Relaxed point defects in Ru3Al2Si (Cmmm)

Each is one defect in a periodic cell, named by the atoms that it adds and removes. Nearby atoms may have rearranged, and its site needn't be the most stable one. Unless it was free, the lattice is the bulk crystal's, which may come from another functional.

One Ru vacancy (Al24Ru35Si12), relaxed in r2SCAN:
71
Lattice="6.2756 -6.2565 -5.9031 -6.2756 -6.2565 -5.9031 -6.2756 6.2565 -5.9031" pbc="T T T"
Ru -4.185 -8.26 -14.754
Ru -4.185 -4.253 -14.754
Al -2.09 -8.4 -13.274
Si -4.173 -6.257 -13.275
Al -6.276 -4.13 -13.278
Al -2.09 -4.114 -13.274
Al -8.376 -2.12 -13.276
Al -4.175 -2.12 -13.276
Ru -4.175 -8.265 -11.806
Ru -2.081 -6.257 -11.806
Ru -4.175 -4.249 -11.806
Ru -6.276 -2.015 -11.806
Ru -10.514 -1.915 -11.806
Ru -2.037 -1.915 -11.806
Si 0 -6.257 -10.37
Si -6.276 0 -10.353
Al 0 -10.379 -10.299
Al -2.09 -8.4 -10.338
Si -4.173 -6.257 -10.338
Al -6.276 -4.13 -10.334
Al -2.09 -4.114 -10.338
Al -8.376 -2.12 -10.336
Al -4.175 -2.12 -10.336
Al 0 -2.134 -10.299
Si -10.357 0 -10.249
Si -2.194 0 -10.249
Ru -4.185 -8.26 -8.859
Ru 0 -8.247 -8.853
Ru -2.066 -6.257 -8.872
Ru 2.066 -6.257 -8.872
Ru -4.185 -4.253 -8.859
Ru 0 -4.266 -8.853
Ru -6.276 -1.99 -8.856
Ru -2.091 -2.003 -8.85
Ru 0 0 -8.864
Ru -6.276 1.99 -8.856
Ru -2.091 2.003 -8.85
Ru -8.342 0 -8.837
Ru -4.209 0 -8.837
Si -4.081 -6.257 -7.46
Si 4.081 -6.257 -7.46
Si 0 -6.257 -7.357
Al -6.276 -4.123 -7.41
Al -2.101 -4.137 -7.373
Al 2.101 -4.137 -7.373
Al -4.186 -2.143 -7.371
Al 0 -2.127 -7.375
Si -2.102 0 -7.372
Al -4.186 2.143 -7.371
Al -6.276 4.123 -7.41
Si -6.276 0 -7.339
Ru -2.08 -6.257 -5.903
Ru 2.08 -6.257 -5.903
Ru -4.239 -4.342 -5.903
Ru 4.239 -4.342 -5.903
Ru 0 -4.242 -5.903
Ru -6.276 -2.039 -5.903
Ru -2.1 -2.008 -5.903
Ru -4.194 0 -5.903
Ru 0 0 -5.903
Ru -6.276 2.039 -5.903
Ru -2.1 2.008 -5.903
Al -2.101 -4.137 -4.433
Al 2.101 -4.137 -4.433
Al -4.186 -2.143 -4.435
Al 0 -2.127 -4.431
Si -2.102 0 -4.435
Al -4.186 2.143 -4.435
Ru -2.091 -2.003 -2.956
Ru -2.091 2.003 -2.956
Ru 0 0 -2.942

One Al vacancy (Al23Ru36Si12), relaxed in r2SCAN:
71
Lattice="6.2756 -6.2565 -5.9031 -6.2756 -6.2565 -5.9031 -6.2756 6.2565 -5.9031" pbc="T T T"
Ru -4.185 -8.261 -14.753
Ru -6.276 -6.228 -14.771
Ru -4.221 -4.268 -14.789
Al -2.087 -8.388 -13.272
Si -4.181 -6.256 -13.28
Al -6.276 -4.118 -13.288
Al -2.118 -4.13 -13.301
Al -8.363 -2.131 -13.292
Al -4.188 -2.131 -13.292
Ru 0 -12.484 -11.792
Ru -4.186 -8.257 -11.805
Ru 0 -8.26 -11.794
Ru -6.276 -6.253 -11.805
Ru -2.096 -6.25 -11.806
Ru -4.186 -4.253 -11.804
Ru -10.461 -2.005 -11.81
Ru -6.276 -1.992 -11.799
Ru -2.091 -2.005 -11.81
Al -2.081 -8.391 -10.33
Si -4.181 -6.258 -10.33
Si 0 -6.247 -10.33
Al -6.276 -4.126 -10.33
Al -2.085 -4.128 -10.33
Al -8.373 -2.121 -10.33
Al -4.179 -2.121 -10.33
Al 0 -2.125 -10.33
Si -10.477 -0.008 -10.33
Si -6.276 0.012 -10.33
Si -2.074 -0.008 -10.33
Ru -4.186 -8.257 -8.856
Ru 0 -8.26 -8.867
Ru -6.276 -6.253 -8.856
Ru -2.096 -6.25 -8.855
Ru 2.096 -6.25 -8.855
Ru -4.186 -4.253 -8.857
Ru -6.276 -1.992 -8.862
Ru -2.091 -2.005 -8.85
Ru -2.054 1.989 -8.886
Ru 0 -4.254 -8.845
Ru -8.372 0.003 -8.85
Ru -4.179 0.003 -8.85
Ru -6.276 1.995 -8.845
Si -4.181 -6.256 -7.38
Si 0 -6.281 -7.403
Si 4.181 -6.256 -7.38
Al -6.276 -4.118 -7.372
Al -2.118 -4.13 -7.36
Al 2.118 -4.13 -7.36
Al -4.188 -2.131 -7.369
Al 0 -2.108 -7.387
Si -6.276 -0.025 -7.355
Si -2.094 0.001 -7.377
Al -4.158 2.126 -7.398
Al -6.276 4.148 -7.371
Ru -2.097 -6.253 -5.908
Ru 2.097 -6.253 -5.908
Ru -4.221 -4.268 -5.872
Ru 0 -4.261 -5.912
Ru 4.221 -4.268 -5.872
Ru -2.089 -2 -5.902
Ru -4.179 0.006 -5.903
Ru -6.276 2.002 -5.912
Ru -2.09 2.003 -5.901
Al -2.09 -4.132 -4.427
Al 2.09 -4.132 -4.427
Al -4.195 -2.135 -4.427
Al 0 -2.135 -4.427
Si -2.094 -0.002 -4.427
Al -4.19 2.129 -4.427
Ru -2.089 -2 -2.952
Ru -2.09 2.003 -2.953

One Si vacancy (Al24Ru36Si11), relaxed in r2SCAN:
71
Lattice="6.2756 -6.2565 -5.9031 -6.2756 -6.2565 -5.9031 -6.2756 6.2565 -5.9031" pbc="T T T"
Ru -4.184 -8.223 -14.769
Ru -4.184 -4.29 -14.769
Al -2.091 -8.388 -13.276
Si -4.184 -6.257 -13.323
Al -6.277 -4.125 -13.276
Al -2.091 -4.125 -13.276
Al -4.184 -2.158 -13.301
Al -8.366 -2.132 -13.287
Ru -4.184 -8.248 -11.801
Ru -2.086 -6.257 -11.792
Ru -4.184 -4.265 -11.801
Ru -10.459 -1.966 -11.795
Ru -6.268 -2.007 -11.807
Ru -2.1 -2.007 -11.807
Al 0.004 -10.416 -10.33
Al -2.089 -8.388 -10.33
Si -4.184 -6.257 -10.33
Si 0.012 -6.257 -10.33
Al -6.279 -4.125 -10.33
Al -2.089 -4.125 -10.33
Al -8.372 -2.097 -10.33
Al -4.184 -2.124 -10.33
Al 0.004 -2.097 -10.33
Si -6.27 0 -10.33
Si -2.098 0 -10.33
Ru 0.001 -8.259 -8.856
Ru -4.184 -8.248 -8.859
Ru -2.086 -6.257 -8.868
Ru -4.184 -4.265 -8.859
Ru 0.001 -4.254 -8.856
Ru -6.268 -2.007 -8.854
Ru -2.1 -2.007 -8.854
Ru -6.268 2.007 -8.854
Ru -2.1 2.007 -8.854
Ru 2.092 -6.257 -8.847
Ru -8.34 0 -8.823
Ru -4.184 0 -8.844
Ru -0.028 0 -8.823
Si -0.015 -6.257 -7.372
Si 4.198 -6.257 -7.372
Al -6.277 -4.125 -7.384
Al -2.091 -4.125 -7.384
Al 2.092 -4.098 -7.398
Al -4.184 -2.158 -7.359
Al -0.001 -2.132 -7.373
Si -6.29 0 -7.386
Si -2.077 0 -7.386
Al -4.184 2.158 -7.359
Al -6.277 4.125 -7.384
Si -4.184 -6.257 -7.337
Ru -2.064 -6.257 -5.935
Ru 2.092 -6.257 -5.913
Ru -4.184 -4.29 -5.892
Ru 0.008 -4.25 -5.904
Ru 4.176 -4.25 -5.904
Ru -6.275 -2.003 -5.901
Ru -2.093 -2.003 -5.901
Ru -4.184 0 -5.911
Ru -0.005 0 -5.889
Ru -6.275 2.003 -5.901
Ru -2.093 2.003 -5.901
Al -2.096 -4.16 -4.427
Al 2.092 -4.133 -4.427
Al -4.184 -2.132 -4.427
Al -0.003 -2.131 -4.427
Si -2.103 0 -4.427
Al -4.184 2.132 -4.427
Ru -2.093 -2.003 -2.953
Ru -0.005 0 -2.965
Ru -2.093 2.003 -2.953
Ru -0.028 0 -0.032
